Relaxed crystal structures

Ta2MnAl3 (Cmcm), relaxed in r2SCAN:
{"group": "Cmcm", "cell": {"a": 5.105, "b": 8.687, "c": 8.235}, "sites": [["Ta", "8f", 0, 0.3369, 0.0642], ["Mn", "4c", 0, 0.8338, 0.25], ["Al", "4a", 0, 0, 0], ["Al", "8g", 0.2418, 0.5905, 0.25]]}
